Relaxed crystal structures

Bi3NbO7 (C2221), relaxed in r2SCAN:
{"group": "C222_1", "cell": {"a": 7.881, "b": 10.914, "c": 7.612}, "sites": [["Bi", "4a", 0.049, 0, 0], ["Bi", "8c", 0.2381, 0.2564, 0.7586], ["Nb", "4a", 0.5067, 0, 0], ["O", "4b", 0, 0.1354, 0.25], ["O", "4b", 0, 0.5543, 0.25], ["O", "4b", 0, 0.8622, 0.25], ["O", "8c", 0.1601, 0.3701, 0.0537], ["O", "8c", 0.2039, 0.3849, 0.4616]]}

CuNbO3 (C2/m), relaxed in r2SCAN:
{"group": "C2/m", "cell": {"a": 9.477, "b": 8.479, "c": 7.173, "beta": 89.09}, "sites": [["Cu", "8j", 0.3702, 0.1684, 0.0934], ["Nb", "4h", 0, 0.193, 0.5], ["Nb", "4i", 0.2474, 0, 0.7052], ["O", "4i", 0.1317, 0, 0.4589], ["O", "4i", 0.3185, 0, 0.9522], ["O", "8j", 0.096, 0.1692, 0.7479], ["O", "8j", 0.1296, 0.3368, 0.3924]]}

GaNbO4 (C2/m), relaxed in r2SCAN:
{"group": "C2/m", "cell": {"a": 12.492, "b": 3.795, "c": 6.622, "beta": 107.9}, "sites": [["Ga", "4i", 0.1976, 0, 0.316], ["Nb", "4i", 0.1035, 0, 0.7322], ["O", "4i", 0.0543, 0, 0.365], ["O", "4i", 0.1379, 0, 0.0162], ["O", "4i", 0.259, 0, 0.6454], ["O", "4i", 0.3622, 0, 0.2979]]}

AgNbO3 (C2/m), relaxed in r2SCAN:
{"group": "C2/m", "cell": {"a": 9.476, "b": 8.619, "c": 7.867, "beta": 91.06}, "sites": [["Ag", "8j", 0.3656, 0.1708, 0.0919], ["Nb", "4h", 0, 0.1908, 0.5], ["Nb", "4i", 0.2555, 0, 0.6818], ["O", "4i", 0.1314, 0, 0.4585], ["O", "4i", 0.3196, 0, 0.9098], ["O", "8j", 0.1024, 0.164, 0.7214], ["O", "8j", 0.1245, 0.3361, 0.4008]]}
